Relaxed structures from a DFT study of these cases:
- an O vacancy with 2 N in place of 2 O beside it near the interface of amorphous HfO2 on amorphous In2O3
- an O vacancy near the interface of amorphous HfO2 on amorphous In2O3

They can include metastable forms and reference structures, such as a clean host or a free molecule. Learned potentials proposed many of the starting structures, and made any amorphous part.

A periodic cell (Hf40In52N2O155, charge +3, net moment 1 μB), relaxed in r2SCAN:
249
Lattice="11 0 0 0 11 0 0 0 26.2338" pbc="T T T"
O 10.874 9.446 0.027
Hf 7.715 8.131 0.203
Hf 5.57 5.433 0.314
O 9.519 7.129 0.289
O 5.843 9.453 0.256
O 10.984 4.528 0.463
In 1.849 5.598 0.488
In 9.79 0.169 0.607
O 1.075 0.75 0.555
O 3.893 6.408 0.591
O 7.724 0.848 0.726
O 2.712 3.614 0.983
O 2.724 9.53 1.189
In 0.757 2.772 1.256
In 5.754 0.308 1.391
In 4.384 8.27 1.425
O 3.798 1.213 1.596
O 6.503 7.232 1.707
O 8.636 9.322 1.692
O 9.904 1.921 1.862
In 10.645 8.331 1.909
In 7.945 2.839 2.02
O 5.608 4.555 2.088
O 1.459 7.15 2.101
In 2.137 0.115 2.456
O 6.13 1.973 2.652
In 4.217 3.014 2.696
O 8.305 4.736 2.899
O 1.1 5.02 2.896
O 0.214 10.157 3.068
O 1.388 1.998 3.197
O 5.6 10.116 3.235
In 7.429 9.068 3.346
In 6.567 5.868 3.415
O 4.247 7.512 3.423
In 10.145 5.333 3.583
O 10.046 7.453 3.768
In 10.323 1.427 3.884
In 2.47 6.434 3.879
O 8.291 2.016 4.109
O 3.548 4.458 4.17
O 2.659 10.55 4.51
In 6.372 0.914 4.556
In 1.634 3.588 4.617
O 7.174 7.474 4.579
O 4.368 1.94 4.666
O 10.512 3.451 4.674
In 4.23 9.062 4.869
O 7.892 10.388 4.891
In 0.787 9.562 5.037
O 6.445 4.874 5.34
O 2.25 8.037 5.343
In 8.324 3.527 5.569
O 1.39 5.535 5.625
O 10.712 0.464 5.673
O 9.26 5.437 5.668
In 9.008 7.476 5.69
In 4.809 3.62 5.851
In 3.195 0.839 6.152
O 6.705 2.303 6.25
O 5.068 10.65 6.212
O 1.841 2.491 6.364
O 10.364 8.894 6.492
O 4.657 7.851 6.631
In 8.994 10.553 6.616
In 6.092 6.264 6.941
In 10.854 4.854 6.969
In 2.671 6.706 7.059
O 4.254 5.151 7.24
O 7.572 7.775 7.253
O 9.671 3.071 7.409
In 0.354 1.568 7.516
O 4.22 2.287 7.575
O 1.845 10.863 7.627
In 5.996 1.191 7.842
In 5.717 9.188 7.933
O 7.394 10.559 7.995
O 10.255 6.506 8.13
O 1.649 4.961 8.202
O 10.097 0.099 8.4
O 7.376 5.063 8.44
In 0.391 9.263 8.586
In 3.152 3.674 8.701
O 1.778 7.699 8.668
In 8.478 7.046 9.002
O 4.667 10.818 9.046
O 5.753 7.432 9.214
O 1.539 2.222 9.338
In 8.568 3.398 9.301
In 2.645 0.36 9.585
O 6.949 1.913 9.562
In 0.695 6.046 9.684
O 9.55 8.803 9.723
In 8.569 10.839 9.925
O 10.264 4.44 9.971
In 6.188 5.354 10.133
O 4.352 4.485 10.226
O 1.329 10.01 10.462
O 9.4 1.821 10.7
O 6.7 9.984 10.719
In 5.566 0.781 10.84
In 0.285 2.936 10.982
N 7.63 6.951 11.047
O 3.603 1.276 11.248
In 5.711 8.229 11.225
O 7.539 4.252 11.364
O 1.639 4.68 11.415
O 0.425 7.141 11.423
N 3.72 7.366 11.456
In 9.566 8.231 11.802
In 1.937 8.601 11.86
In 3.56 5.306 12.034
O 8.975 10.281 12.034
In 8.143 2.462 12.334
O 6.611 1.109 12.554
O 0.894 1.759 12.677
O 9.994 3.947 12.928
In 0.327 5.561 12.938
In 3.024 2.235 13.023
O 4.451 3.729 13.101
In 10.521 0.065 13.186
In 8.164 5.315 13.166
O 5.806 8.799 13.232
O 0.16 9.081 13.25
O 9.534 6.859 13.399
In 7.247 10.276 13.362
O 3.086 9.088 13.522
O 9.265 1.624 13.946
O 7.232 3.517 14.123
O 1.556 4.019 14.158
O 4.015 6.102 14.166
O 6.756 6.009 14.526
O 3.648 1.045 14.577
Hf 0.085 2.716 14.594
O 0.813 6.519 14.724
Hf 4.495 8.154 14.749
O 8.727 9.314 14.724
Hf 5.377 4.357 14.835
In 2.238 10.47 14.821
O 0.498 0.602 15.031
Hf 10.455 8.108 15.132
O 6.925 0.416 15.189
Hf 7.953 2.25 15.624
O 9.653 3.697 15.648
Hf 2.423 5.561 15.55
O 1.208 8.887 15.719
O 6.152 8.432 15.838
O 3.57 3.893 15.895
O 3.876 9.802 16.043
Hf 4.927 0.66 16.196
O 5.905 2.671 16.212
O 9.248 6.564 16.235
O 3.327 7.233 16.327
Hf 7.167 6.877 16.426
O 0.886 2.479 16.547
Hf 8.104 10.135 16.533
O 9.165 0.899 16.57
O 5.701 5.407 16.683
O 10.079 9.456 16.92
Hf 9.389 4.787 17.315
Hf 0.1 0.792 17.392
O 1.728 5.089 17.369
Hf 2.248 8.552 17.416
O 8.032 3.266 17.479
O 6.236 10.739 17.475
O 3.674 1.216 17.614
Hf 2.56 3.149 17.648
O 7.853 8.395 17.741
O 1.555 10.456 17.851
Hf 6.239 4.038 18.003
O 0.649 7.515 18.141
O 7.649 5.659 18.23
O 4.389 3.502 18.531
O 10.61 4.468 18.794
Hf 9.909 8.64 18.818
O 8.469 10.409 18.804
O 1.502 1.708 18.913
O 10.098 1.549 19.035
Hf 6.56 9.686 19.127
O 3.179 9.062 19.198
Hf 2.934 0.175 19.376
Hf 1.206 5.845 19.394
O 5.845 7.846 19.375
O 2.128 3.912 19.636
O 3.144 6.293 19.576
O 9.065 7.198 19.903
O 4.966 10.732 19.909
Hf 0.24 2.934 20.134
O 6.14 4.48 20.074
Hf 7.149 6.412 20.229
O 10.495 9.896 20.254
Hf 8.943 0.6 20.431
Hf 4.09 3.681 20.516
Hf 4.034 7.685 20.52
O 7.208 1.791 20.594
O 0.52 7.417 20.675
O 3.672 1.716 20.765
O 7.191 10.224 21.055
O 0.288 4.907 21.195
O 1.933 10.751 21.192
O 9.588 2.479 21.337
O 8.438 5.128 21.286
Hf 5.63 0.777 21.539
O 5.484 6.657 21.523
Hf 0.851 9.1 21.744
Hf 7.462 3.481 21.828
Hf 9.904 6.524 21.848
O 1.096 2.463 21.99
O 3.199 4.713 21.993
O 7.813 7.574 22.005
O 5.377 2.853 22.142
O 2.795 8.063 22.059
O 9.326 0.109 22.373
O 10.023 8.511 22.656
O 4.258 10.915 22.727
Hf 2.468 1.043 22.821
Hf 8.055 9.542 22.883
Hf 1.319 4.424 23.023
O 6.477 4.764 23.21
O 0.651 6.433 23.236
Hf 10.239 1.765 23.28
Hf 6.498 6.781 23.392
O 6.786 0.303 23.507
O 8.222 2.755 23.505
Hf 4.457 4.363 23.605
O 6.176 8.809 23.652
O 0.81 0.562 23.795
O 3.014 2.785 23.819
O 1.17 9 23.842
O 9.209 6.259 23.915
O 10.775 3.627 24.036
O 4.574 6.398 23.996
Hf 2.641 7.285 24.008
O 2.502 5.194 24.529
Hf 5.034 10.281 24.523
Hf 10.484 7.836 24.695
O 8.598 9.002 24.812
O 3.134 0.371 24.885
O 3.547 8.867 24.942
O 9.37 1.103 25.019
Hf 7.44 1.746 25.083
In 9.406 4.719 25.341
O 4.984 3.846 25.507
O 6.885 6.54 25.453
O 5.492 1.098 25.578
O 1.302 7.341 25.64
Hf 1.802 10.012 25.584
In 3.578 2.189 25.864
O 7.836 3.57 26.174

A periodic cell (Hf40In52N2O155, charge +3, net moment 1 μB), relaxed in r2SCAN:
249
Lattice="11 0 0 0 11 0 0 0 26.2338" pbc="T T T"
O 10.871 9.47 0.022
Hf 7.709 8.132 0.206
Hf 5.58 5.453 0.324
O 9.514 7.157 0.311
O 5.834 9.47 0.269
O 10.951 4.543 0.468
In 1.831 5.605 0.486
In 9.78 0.19 0.61
O 1.066 0.774 0.558
O 3.881 6.411 0.567
O 7.71 0.877 0.731
O 2.693 3.629 0.983
O 2.703 9.549 1.193
In 0.742 2.792 1.265
In 5.739 0.332 1.395
In 4.357 8.276 1.382
O 3.783 1.231 1.591
O 6.486 7.196 1.655
O 8.632 9.367 1.674
O 9.894 1.941 1.862
In 10.649 8.363 1.899
In 7.925 2.85 2.023
O 5.573 4.585 2.106
O 1.464 7.186 2.089
In 2.127 0.141 2.455
O 6.103 2.003 2.653
In 4.187 3.039 2.693
O 1.073 5.057 2.874
O 8.213 4.691 3.086
O 0.2 10.194 3.076
O 1.385 2.025 3.215
O 5.611 10.161 3.255
In 6.449 5.95 3.447
O 4.269 7.51 3.396
In 7.472 9.162 3.352
In 10.115 5.384 3.548
O 10.018 7.494 3.743
In 10.314 1.439 3.886
In 2.457 6.461 3.861
O 8.275 1.98 4.086
O 3.51 4.497 4.166
O 7.16 7.557 4.526
O 2.671 10.573 4.504
In 6.351 0.949 4.566
O 10.475 3.485 4.62
In 1.591 3.631 4.627
O 4.344 1.993 4.661
In 4.242 9.08 4.84
In 0.786 9.588 5.041
O 7.879 10.416 4.956
O 2.242 8.062 5.302
In 8.259 3.625 5.401
O 6.381 5.012 5.402
O 9.238 5.492 5.638
O 1.341 5.581 5.602
O 10.719 0.483 5.68
In 8.956 7.523 5.678
In 4.786 3.699 5.833
In 3.191 0.878 6.133
O 6.691 2.403 6.214
O 5.102 10.714 6.202
O 1.834 2.569 6.413
O 10.369 8.897 6.491
O 4.611 7.919 6.613
In 9.002 10.569 6.655
In 10.777 4.935 6.951
In 2.625 6.738 7.036
In 6.005 6.344 7.094
O 7.573 7.861 7.22
O 9.685 3.079 7.338
O 4.171 5.186 7.261
In 0.347 1.567 7.514
O 4.203 2.337 7.518
O 1.885 10.895 7.605
In 5.982 1.292 7.817
In 5.735 9.297 7.873
O 7.42 10.74 8.076
O 1.517 4.997 8.174
O 10.059 6.45 8.246
O 10.137 0.079 8.418
In 2.927 3.607 8.547
O 7.3 5.076 8.535
O 1.696 7.664 8.642
In 0.371 9.247 8.594
O 4.71 10.912 9.034
In 8.256 7.098 9.098
O 5.869 7.581 9.095
In 8.688 3.416 9.182
O 1.467 2.171 9.365
O 6.637 2.35 9.542
In 2.654 0.346 9.592
In 0.595 6.033 9.709
O 9.546 8.792 9.744
In 5.994 4.352 9.982
O 10.27 4.386 10.045
In 8.648 10.784 9.99
O 4.033 4.352 10.175
O 1.381 9.948 10.432
O 9.248 1.846 10.609
O 6.725 10.017 10.796
In 5.58 0.798 10.853
In 0.27 2.879 11.083
In 5.772 8.125 11.144
O 3.609 1.203 11.285
N 7.748 7.089 11.259
O 7.45 4.396 11.45
N 3.763 7.335 11.399
O 1.58 4.664 11.475
O 0.468 7.114 11.47
In 9.675 8.229 11.843
In 2.003 8.573 11.856
In 3.498 5.302 12.028
O 9.036 10.268 12.05
In 8.231 2.652 12.396
O 6.709 1.235 12.493
O 0.923 1.656 12.741
O 10.11 3.775 12.87
In 3.025 2.224 13.023
In 0.258 5.511 12.993
O 4.478 3.717 13.06
In 7.845 5.727 13.067
O 5.855 8.78 13.176
O 0.237 9.034 13.284
In 7.225 10.332 13.273
O 9.553 6.84 13.483
O 3.157 8.998 13.539
In 10.395 10.933 13.464
O 9.247 1.625 13.989
O 3.928 6.069 14.122
O 7.279 3.702 14.198
O 1.572 3.999 14.188
O 6.482 6.207 14.538
O 3.668 1.016 14.565
Hf 0.125 2.673 14.596
Hf 4.62 8.086 14.712
O 8.847 9.446 14.65
Hf 5.349 4.358 14.841
O 0.773 6.46 14.8
In 2.285 10.418 14.782
O 0.539 0.567 15.127
O 6.92 0.41 15.152
Hf 10.478 8.073 15.168
Hf 7.962 2.257 15.616
Hf 2.426 5.555 15.558
O 9.701 3.672 15.658
O 1.238 8.869 15.722
O 6.288 8.535 15.819
O 3.581 3.878 15.899
O 3.922 9.765 16.033
Hf 4.941 0.634 16.191
O 5.914 2.654 16.202
O 9.159 6.545 16.225
O 3.4 7.209 16.322
Hf 7.144 6.896 16.513
Hf 8.093 10.109 16.508
O 9.164 0.874 16.571
O 0.913 2.48 16.573
O 5.724 5.372 16.71
O 10.046 9.356 16.905
Hf 9.393 4.766 17.301
Hf 0.12 0.8 17.402
O 1.771 5.083 17.395
Hf 2.303 8.542 17.394
O 8.052 3.249 17.481
O 6.271 10.768 17.489
O 3.673 1.188 17.608
Hf 2.578 3.137 17.659
O 7.838 8.39 17.789
O 1.531 10.427 17.879
Hf 6.259 4.006 18.023
O 0.684 7.503 18.117
O 7.656 5.638 18.267
O 4.41 3.466 18.544
O 10.623 4.475 18.783
Hf 9.95 8.636 18.845
O 8.503 10.401 18.806
O 1.51 1.699 18.93
O 10.099 1.57 19.039
Hf 6.583 9.693 19.133
O 3.198 9.061 19.19
Hf 2.94 0.167 19.376
Hf 1.224 5.845 19.38
O 5.847 7.85 19.373
O 2.14 3.906 19.646
O 3.161 6.289 19.587
O 9.068 7.21 19.914
O 4.974 10.732 19.913
Hf 0.244 2.943 20.134
O 6.142 4.476 20.092
Hf 7.153 6.415 20.237
O 10.511 9.918 20.272
Hf 8.956 0.604 20.43
Hf 4.099 3.679 20.525
Hf 4.04 7.693 20.521
O 7.216 1.798 20.598
O 0.513 7.441 20.644
O 3.68 1.713 20.777
O 7.203 10.233 21.058
O 0.294 4.917 21.189
O 1.947 10.748 21.201
O 9.593 2.488 21.347
O 8.445 5.134 21.293
Hf 5.635 0.782 21.538
O 5.487 6.666 21.521
Hf 0.861 9.104 21.749
Hf 7.467 3.489 21.834
Hf 9.914 6.531 21.844
O 1.101 2.466 21.991
O 3.207 4.718 21.997
O 7.817 7.58 22.014
O 2.797 8.071 22.062
O 5.385 2.853 22.155
O 9.328 0.12 22.381
O 10.027 8.518 22.659
O 4.266 10.923 22.733
Hf 2.476 1.052 22.818
Hf 8.062 9.55 22.887
Hf 1.33 4.433 23.015
O 6.476 4.779 23.206
O 0.672 6.451 23.213
Hf 10.246 1.771 23.283
Hf 6.485 6.798 23.389
O 6.795 0.321 23.516
O 8.235 2.795 23.528
Hf 4.462 4.374 23.613
O 6.173 8.828 23.651
O 0.818 0.568 23.802
O 3.016 2.796 23.817
O 1.171 9.009 23.848
O 9.238 6.261 23.921
O 10.795 3.628 24.038
O 4.566 6.412 23.988
Hf 2.636 7.293 24.012
O 2.498 5.202 24.53
Hf 5.032 10.294 24.529
Hf 10.48 7.845 24.699
O 8.594 9.004 24.812
O 3.136 0.388 24.885
O 9.364 1.117 25.022
O 3.542 8.879 24.96
Hf 7.432 1.758 25.083
In 9.397 4.695 25.31
O 6.892 6.547 25.431
O 4.984 3.859 25.515
O 5.486 1.112 25.579
O 1.285 7.338 25.638
Hf 1.792 10.041 25.575
In 3.572 2.209 25.862
O 7.82 3.597 26.196

A periodic cell (Hf40In52N2O155, charge +3, net moment 1 μB), relaxed in r2SCAN:
249
Lattice="11 0 0 0 11 0 0 0 26.2338" pbc="T T T"
O 10.899 9.51 0.042
Hf 5.394 5.521 0.148
Hf 7.731 8.243 0.217
O 9.526 7.221 0.311
O 5.852 9.534 0.252
O 1.099 0.836 0.543
O 10.972 4.595 0.47
In 9.788 0.219 0.623
In 1.801 5.703 0.609
O 3.825 6.568 0.672
O 7.715 0.922 0.752
O 2.714 3.713 0.985
In 0.757 2.84 1.243
O 2.742 9.63 1.202
In 5.738 0.415 1.383
In 4.419 8.405 1.525
O 3.796 1.323 1.591
O 8.661 9.438 1.707
O 9.914 1.974 1.858
O 5.6 4.698 1.946
O 6.568 7.535 1.872
In 7.956 2.891 1.983
In 10.621 8.44 1.96
O 1.463 7.348 2.165
In 2.132 0.221 2.45
O 6.112 2.105 2.657
In 4.21 3.18 2.657
O 8.408 4.83 2.701
O 1.14 5.17 2.873
O 0.213 10.261 3.099
O 1.385 2.107 3.205
In 6.711 5.906 3.244
O 5.564 10.22 3.199
In 7.375 9.117 3.339
O 4.241 7.692 3.529
In 10.174 5.383 3.581
O 10.006 7.499 3.788
In 10.316 1.53 3.888
In 2.471 6.587 3.921
O 8.289 2.147 4.116
O 3.551 4.657 4.172
In 6.33 1.036 4.532
O 2.617 10.706 4.516
O 4.231 2.166 4.611
In 1.686 3.69 4.632
O 7.213 7.487 4.624
O 10.571 3.538 4.681
O 7.858 10.477 4.832
In 4.2 9.293 4.919
O 6.468 4.937 5.148
In 0.798 9.704 5.085
O 2.251 8.171 5.413
O 1.382 5.642 5.643
O 10.639 0.537 5.675
In 8.307 3.575 5.656
O 9.261 5.458 5.656
In 4.838 3.774 5.82
In 9.111 7.487 5.772
In 3.148 1.023 6.135
O 5.052 10.973 6.06
O 6.639 2.427 6.235
In 6.112 6.689 6.318
O 1.748 2.653 6.497
O 10.383 8.961 6.503
In 8.927 10.563 6.581
O 4.69 8.19 6.698
In 10.847 4.847 6.983
O 4.469 5.455 7.148
In 2.646 6.813 7.08
O 7.61 7.79 7.31
O 9.624 3.083 7.421
In 0.226 1.551 7.532
O 4.221 2.483 7.522
O 1.808 10.95 7.554
In 5.922 1.212 7.768
O 7.344 10.606 7.927
O 10.211 6.529 8.127
O 1.676 5.036 8.179
O 7.419 4.969 8.349
In 5.797 9.167 8.278
O 10.028 0.037 8.408
In 0.249 9.181 8.612
In 2.783 3.416 8.673
O 1.744 7.722 8.706
O 4.551 10.874 8.936
In 5.532 5.221 9.072
In 8.371 6.873 9.074
O 5.695 7.28 9.259
O 1.325 2.097 9.411
In 8.441 3.414 9.415
In 2.53 0.266 9.572
O 6.865 1.813 9.55
In 0.662 6.022 9.701
O 9.463 8.742 9.752
O 10.249 4.419 9.907
In 8.493 10.807 9.925
O 4.111 4.253 10.073
O 6.546 9.752 10.384
O 1.26 9.919 10.464
O 9.302 1.783 10.739
In 5.483 0.627 10.775
In 0.133 2.949 11.089
O 3.528 1.146 11.237
N 7.852 6.901 11.2
O 7.483 4.199 11.288
In 5.894 7.909 11.303
O 1.606 4.623 11.42
O 0.489 7.111 11.451
N 3.787 7.26 11.47
In 9.66 8.207 11.835
In 2.011 8.552 11.844
In 3.584 5.196 11.925
O 8.877 10.205 12.04
In 7.973 2.431 12.342
O 6.567 0.917 12.462
O 0.86 1.729 12.706
O 10.008 3.955 12.887
In 2.998 2.171 12.992
In 8.164 5.393 12.95
In 0.366 5.543 12.993
O 4.414 3.68 13.072
In 10.446 0.053 13.197
O 5.816 8.742 13.211
O 0.181 9.109 13.251
O 9.619 6.867 13.485
O 3.093 9.073 13.523
In 7.236 10.203 13.462
O 9.22 1.629 13.922
O 7.167 3.454 14.086
O 1.535 4.004 14.2
O 4.076 6.076 14.19
O 6.865 5.96 14.501
O 3.626 1.025 14.579
Hf 0.069 2.696 14.608
O 0.894 6.538 14.738
Hf 5.391 4.359 14.798
Hf 4.487 8.133 14.755
O 8.747 9.299 14.783
In 2.211 10.449 14.81
O 0.464 0.579 15.048
Hf 10.48 8.072 15.142
O 6.919 0.418 15.2
Hf 7.942 2.271 15.625
O 9.634 3.702 15.639
Hf 2.466 5.542 15.564
O 6.159 8.406 15.814
O 1.212 8.879 15.751
O 3.587 3.863 15.893
O 3.872 9.795 16.042
Hf 4.915 0.657 16.197
O 5.91 2.669 16.231
O 9.315 6.585 16.287
O 3.348 7.228 16.344
Hf 7.208 6.868 16.38
O 9.156 0.926 16.575
O 0.874 2.462 16.557
O 5.726 5.413 16.64
Hf 8.118 10.159 16.573
O 10.114 9.542 16.983
Hf 9.399 4.784 17.324
Hf 0.095 0.752 17.394
O 1.754 5.085 17.382
Hf 2.274 8.55 17.436
O 8.031 3.276 17.491
O 6.221 10.716 17.473
O 3.681 1.217 17.625
Hf 2.558 3.13 17.642
O 7.864 8.396 17.739
O 1.595 10.452 17.862
Hf 6.235 4.056 17.985
O 7.651 5.673 18.218
O 0.669 7.521 18.173
O 4.385 3.52 18.525
O 10.619 4.467 18.805
Hf 9.918 8.635 18.825
O 8.444 10.417 18.82
O 1.503 1.693 18.922
O 10.103 1.536 19.039
Hf 6.546 9.684 19.136
O 3.188 9.037 19.246
Hf 2.935 0.169 19.388
Hf 1.218 5.841 19.411
O 5.845 7.842 19.432
O 2.123 3.899 19.641
O 3.168 6.256 19.624
O 9.082 7.178 19.909
O 4.967 10.755 19.901
Hf 0.244 2.928 20.135
O 6.14 4.502 20.069
Hf 7.157 6.415 20.237
O 10.495 9.886 20.262
Hf 8.933 0.613 20.43
Hf 4.078 3.701 20.5
O 7.203 1.801 20.59
Hf 4.044 7.655 20.576
O 0.542 7.413 20.713
O 3.666 1.729 20.775
O 7.176 10.235 21.063
O 0.297 4.916 21.209
O 1.935 10.748 21.206
O 9.583 2.493 21.328
O 8.434 5.143 21.319
Hf 5.622 0.789 21.534
O 5.501 6.643 21.611
Hf 7.465 3.484 21.823
Hf 0.855 9.102 21.762
Hf 9.904 6.539 21.864
O 1.081 2.465 22.004
O 3.195 4.735 21.992
O 7.824 7.603 21.997
O 5.375 2.879 22.133
O 2.804 8.028 22.116
O 9.33 0.12 22.367
O 10.027 8.529 22.672
O 4.26 10.916 22.722
Hf 2.471 1.053 22.821
Hf 8.051 9.563 22.882
Hf 1.312 4.44 23.047
Hf 10.239 1.771 23.279
O 6.51 4.748 23.26
O 0.57 6.42 23.306
Hf 6.613 6.758 23.447
O 6.78 0.3 23.497
O 8.226 2.728 23.477
Hf 4.466 4.368 23.568
O 6.206 8.786 23.7
O 0.817 0.561 23.805
O 2.991 2.812 23.811
O 9.084 6.313 23.933
O 1.179 8.998 23.862
O 10.758 3.638 24.049
Hf 2.663 7.299 24.072
O 4.669 6.356 24.184
O 2.515 5.229 24.52
Hf 5.053 10.296 24.526
Hf 10.481 7.878 24.721
O 8.623 9.076 24.823
O 3.147 0.401 24.873
O 9.367 1.101 25.017
O 3.556 8.897 24.957
Hf 7.444 1.768 25.076
In 9.399 4.756 25.338
O 4.952 3.829 25.472
O 5.493 1.131 25.558
O 6.89 6.601 25.577
Hf 1.81 10.057 25.583
O 1.298 7.371 25.665
In 3.546 2.222 25.857
O 7.872 3.559 26.124

A periodic cell (Hf40In52N2O155, charge +4), relaxed in r2SCAN:
249
Lattice="11 0 0 0 11 0 0 0 26.2338" pbc="T T T"
O 10.908 9.487 0.03
Hf 5.39 5.476 0.129
O 9.532 7.192 0.316
Hf 7.746 8.208 0.251
O 5.842 9.495 0.265
O 1.105 0.841 0.531
O 10.952 4.574 0.457
In 9.834 0.209 0.619
O 3.808 6.507 0.62
In 1.749 5.719 0.68
O 7.729 0.855 0.752
O 2.734 3.695 0.972
O 2.812 9.695 1.124
In 0.78 2.87 1.333
In 5.725 0.363 1.389
In 4.353 8.334 1.462
O 3.805 1.31 1.603
O 8.684 9.366 1.76
O 9.939 1.944 1.882
O 5.6 4.646 1.924
O 6.547 7.488 1.851
In 10.691 8.369 1.937
In 7.963 2.784 1.953
O 1.466 7.31 2.132
In 2.142 0.172 2.425
O 6.117 2.05 2.671
In 4.242 3.135 2.665
O 8.39 4.678 2.789
O 1.101 4.789 2.889
O 0.191 10.252 3.099
O 1.378 1.958 3.249
In 6.709 5.847 3.201
O 5.556 10.208 3.282
In 7.368 9.076 3.364
In 10.205 5.309 3.506
O 4.207 7.611 3.468
In 2.384 6.499 3.798
O 10.158 7.447 3.846
In 10.332 1.391 3.905
O 8.284 1.947 4.09
O 3.569 4.572 4.189
O 7.279 7.382 4.545
In 6.312 0.968 4.569
In 1.694 3.567 4.58
O 2.6 10.648 4.558
O 4.29 2.067 4.678
O 10.542 3.387 4.808
In 4.144 9.207 4.833
In 0.756 9.584 5.023
O 7.751 10.358 4.978
O 6.412 4.891 5.146
O 2.227 8.088 5.363
In 8.287 3.501 5.459
O 9.206 5.356 5.494
O 1.399 5.556 5.578
O 10.605 0.444 5.751
In 9.23 7.377 5.772
In 4.8 3.763 5.867
In 3.136 0.974 6.162
In 6.161 6.668 6.235
O 6.652 2.418 6.251
O 5.032 10.86 6.269
O 1.722 2.59 6.479
O 4.695 8.117 6.608
O 10.43 8.93 6.569
In 8.902 10.455 6.665
In 10.861 4.675 6.769
In 2.568 6.717 6.995
O 7.654 7.934 7.106
O 4.432 5.525 7.241
In 0.221 1.519 7.537
O 4.148 2.479 7.54
O 9.595 3.044 7.468
O 1.815 10.937 7.686
O 10.01 6.326 7.804
In 5.902 1.351 7.859
In 5.728 9.393 7.899
O 7.361 10.725 8.084
O 1.524 5.004 8.22
In 0.408 9.347 8.547
O 10.004 0.024 8.553
O 7.223 5.204 8.645
O 1.699 7.713 8.6
In 2.829 3.536 8.769
In 8.299 7.026 8.917
O 4.662 10.958 9.129
In 8.492 3.607 9.196
In 5.246 5.846 9.275
O 6.277 7.821 9.306
O 1.317 2.153 9.398
In 0.353 6.261 9.475
O 6.925 2.048 9.563
In 2.608 0.365 9.659
O 9.855 8.193 9.749
In 8.394 0.258 9.996
O 4.287 4.189 10.078
O 10.117 4.664 10.152
O 1.432 9.84 10.456
O 9.256 2.176 10.738
N 4.099 7.024 10.857
In 5.479 1.162 10.961
In 0.217 3.047 11.02
O 6.62 10.295 10.987
In 5.631 8.456 11.217
O 3.476 1.371 11.287
O 6.552 5.483 11.426
In 2.464 8.291 11.397
O 0.794 7.006 11.451
O 1.813 4.343 11.689
N 7.61 6.052 11.661
In 10.164 8.461 11.771
O 9.181 10.372 11.811
In 3.771 5.206 11.943
O 6.79 1.419 12.511
In 8.281 2.81 12.536
O 0.713 1.837 12.737
In 2.824 2.425 13.043
In 0.467 5.558 12.98
O 4.532 3.633 13.109
O 9.885 4.172 13.073
O 6.134 8.68 13.18
O 3.357 8.873 13.215
In 7.326 10.423 13.179
O 9.733 7.146 13.349
O 0.442 9.271 13.312
In 10.415 0.092 13.389
In 8.331 5.681 13.881
O 9.238 1.705 14.029
O 3.888 6.031 14.07
O 7.3 3.755 14.239
O 1.498 4.037 14.301
O 3.562 1.044 14.433
In 2.349 10.312 14.448
O 8.935 9.634 14.511
O 6.378 6.218 14.647
Hf 4.745 8.034 14.632
Hf 0.089 2.692 14.718
Hf 5.317 4.354 14.86
O 0.754 6.509 14.861
Hf 10.618 8.26 15.038
O 6.912 0.391 15.093
O 0.587 0.603 15.101
Hf 2.44 5.591 15.592
Hf 7.937 2.183 15.69
O 1.371 8.962 15.691
O 4.091 9.759 15.667
O 9.621 3.616 15.753
O 6.42 8.543 15.778
O 3.555 3.871 15.896
O 8.871 6.282 16.013
Hf 4.895 0.604 16.075
O 5.899 2.629 16.167
O 3.445 7.257 16.295
Hf 8.057 10.02 16.431
O 9.158 0.804 16.56
O 0.874 2.497 16.621
Hf 7.006 6.854 16.647
O 5.635 5.302 16.814
O 10.004 9.203 16.8
Hf 0.138 0.76 17.384
Hf 9.298 4.697 17.394
O 1.814 5.082 17.418
Hf 2.245 8.478 17.439
O 6.243 10.731 17.419
O 3.602 1.066 17.506
O 8.007 3.153 17.576
Hf 2.575 3.114 17.652
O 7.858 8.333 17.801
O 1.42 10.318 17.978
Hf 6.217 3.932 18.084
O 0.651 7.453 18.108
O 7.632 5.58 18.331
O 4.409 3.276 18.564
O 8.5 10.369 18.749
O 10.63 4.445 18.782
Hf 9.909 8.611 18.835
O 1.535 1.663 18.911
O 10.121 1.52 19.013
O 3.257 9.035 19.133
Hf 6.569 9.68 19.092
Hf 2.939 0.127 19.368
Hf 1.224 5.809 19.411
O 5.854 7.81 19.351
O 2.149 3.874 19.634
O 3.148 6.306 19.573
O 9.061 7.182 19.907
O 4.983 10.722 19.886
Hf 0.253 2.898 20.131
O 6.068 4.466 20.116
Hf 7.123 6.401 20.303
O 10.456 9.87 20.284
Hf 8.956 0.562 20.404
Hf 4.079 3.596 20.534
Hf 4.046 7.675 20.546
O 7.205 1.762 20.563
O 0.511 7.404 20.659
O 3.643 1.642 20.809
O 7.211 10.185 21.021
O 0.305 4.879 21.184
O 1.938 10.682 21.173
O 9.593 2.444 21.312
O 8.447 5.088 21.272
Hf 5.647 0.726 21.545
O 5.483 6.699 21.599
Hf 7.471 3.437 21.813
Hf 0.844 9.068 21.763
Hf 9.901 6.497 21.854
O 1.091 2.421 21.977
O 3.212 4.702 21.955
O 7.829 7.538 22.011
O 5.38 2.799 22.146
O 2.781 7.999 22.078
O 9.316 0.093 22.361
O 10.015 8.488 22.668
O 4.265 10.843 22.704
Hf 2.494 1.011 22.795
Hf 8.06 9.526 22.878
Hf 1.322 4.399 23.027
O 6.492 4.745 23.179
Hf 10.248 1.725 23.268
O 0.572 6.386 23.259
O 6.78 0.267 23.47
O 8.224 2.705 23.476
Hf 6.61 6.74 23.485
Hf 4.456 4.342 23.56
O 6.203 8.765 23.68
O 0.827 0.512 23.776
O 2.984 2.781 23.783
O 1.172 8.961 23.847
O 9.092 6.26 23.926
O 10.767 3.595 24.019
Hf 2.648 7.264 24.054
O 4.68 6.325 24.185
O 2.536 5.197 24.458
Hf 5.048 10.257 24.527
Hf 10.475 7.835 24.715
O 3.158 0.392 24.837
O 8.606 9.024 24.819
O 3.547 8.868 24.935
O 9.37 1.055 25.003
Hf 7.446 1.716 25.068
In 9.406 4.686 25.309
O 4.972 3.782 25.442
Hf 1.805 10.063 25.549
O 5.501 1.084 25.562
O 6.902 6.56 25.582
O 1.281 7.31 25.621
In 3.531 2.2 25.854
O 7.876 3.5 26.115
